Relaxed crystal structures

MnCo2Pt2 (C2/m), relaxed in r2SCAN:
{"group": "I2/m", "cell": {"a": 5.705, "b": 3.934, "c": 6.086, "beta": 92.06}, "sites": [["Mn", "2a", 0, 0, 0], ["Co", "4i", 0.1871, 0, 0.4116], ["Pt", "4i", 0.4196, 0, 0.7885]]}

Mn2Co2Zn (P41212), relaxed in r2SCAN:
{"group": "P4_12_12", "cell": {"a": 6.286, "c": 6.451}, "sites": [["Co", "8b", 0.8218, 0.5643, 0.9454], ["Mn", "8b", 0.8802, 0.7106, 0.3269], ["Zn", "4a", 0.9519, 0.9519, 0]]}

Mn2Co2Zn (P4/m), relaxed in r2SCAN:
{"group": "P4/m", "cell": {"a": 6.445, "c": 2.963}, "sites": [["Zn", "1a", 0, 0, 0], ["Zn", "1d", 0.5, 0.5, 0.5], ["Co", "4j", 0.2009, 0.3942, 0], ["Mn", "4k", 0.3163, 0.1023, 0.5]]}

Co2Pd2Cu (P41212), relaxed in r2SCAN:
{"group": "P4_12_12", "cell": {"a": 6.289, "c": 6.478}, "sites": [["Co", "8b", 0.8139, 0.5675, 0.941], ["Pd", "8b", 0.8785, 0.711, 0.3234], ["Cu", "4a", 0.9516, 0.9516, 0]]}

Co2Pd2Pt (P41212), relaxed in r2SCAN:
{"group": "P4_12_12", "cell": {"a": 6.459, "c": 6.521}, "sites": [["Co", "8b", 0.8124, 0.5655, 0.9416], ["Pd", "8b", 0.879, 0.703, 0.3287], ["Pt", "4a", 0.9496, 0.9496, 0]]}

Co2Pd2Pt (I4/mmm), relaxed in r2SCAN:
{"group": "I4/mmm", "cell": {"a": 2.69, "c": 18.771}, "sites": [["Pt", "2a", 0, 0, 0], ["Co", "4e", 0, 0, 0.4013], ["Pd", "4e", 0, 0, 0.1944]]}

Co2PdPt2 (P41212), relaxed in r2SCAN:
{"group": "P4_12_12", "cell": {"a": 6.521, "c": 6.434}, "sites": [["Co", "8b", 0.8169, 0.5649, 0.9381], ["Pt", "8b", 0.8708, 0.7007, 0.3255], ["Pd", "4a", 0.955, 0.955, 0]]}

Co2IrPt2 (P41212), relaxed in r2SCAN:
{"group": "P4_12_12", "cell": {"a": 6.473, "c": 6.45}, "sites": [["Co", "8b", 0.8122, 0.5676, 0.9396], ["Pt", "8b", 0.8762, 0.7042, 0.3261], ["Ir", "4a", 0.9511, 0.9511, 0]]}

Co2RhPt2 (P41212), relaxed in r2SCAN:
{"group": "P4_12_12", "cell": {"a": 6.478, "c": 6.418}, "sites": [["Co", "8b", 0.8122, 0.5665, 0.9392], ["Pt", "8b", 0.8741, 0.7025, 0.326], ["Rh", "4a", 0.952, 0.952, 0]]}

Co2Rh2Pt (P41212), relaxed in r2SCAN:
{"group": "P4_12_12", "cell": {"a": 6.393, "c": 6.442}, "sites": [["Co", "8b", 0.815, 0.5613, 0.9389], ["Rh", "8b", 0.8763, 0.7006, 0.3281], ["Pt", "4a", 0.9514, 0.9514, 0]]}

Co2RhPt2 (I4/mmm), relaxed in r2SCAN:
{"group": "I4/mmm", "cell": {"a": 2.713, "c": 18.376}, "sites": [["Rh", "2a", 0, 0, 0], ["Co", "4e", 0, 0, 0.4047], ["Pt", "4e", 0, 0, 0.1922]]}

Co2RhPt2 (I4mm), relaxed in r2SCAN:
{"group": "I4mm", "cell": {"a": 2.695, "c": 18.578}, "sites": [["Pt", "2a", 0, 0, 0], ["Co", "2a", 0, 0, 0.3999], ["Co", "2a", 0, 0, 0.5997], ["Pt", "2a", 0, 0, 0.1979], ["Rh", "2a", 0, 0, 0.8089]]}

Co2RhPt2 (P4/m), relaxed in r2SCAN:
{"group": "P4/m", "cell": {"a": 5.978, "c": 3.784}, "sites": [["Rh", "1a", 0, 0, 0], ["Rh", "1d", 0.5, 0.5, 0.5], ["Co", "4j", 0.2099, 0.4015, 0], ["Pt", "4k", 0.305, 0.1002, 0.5]]}
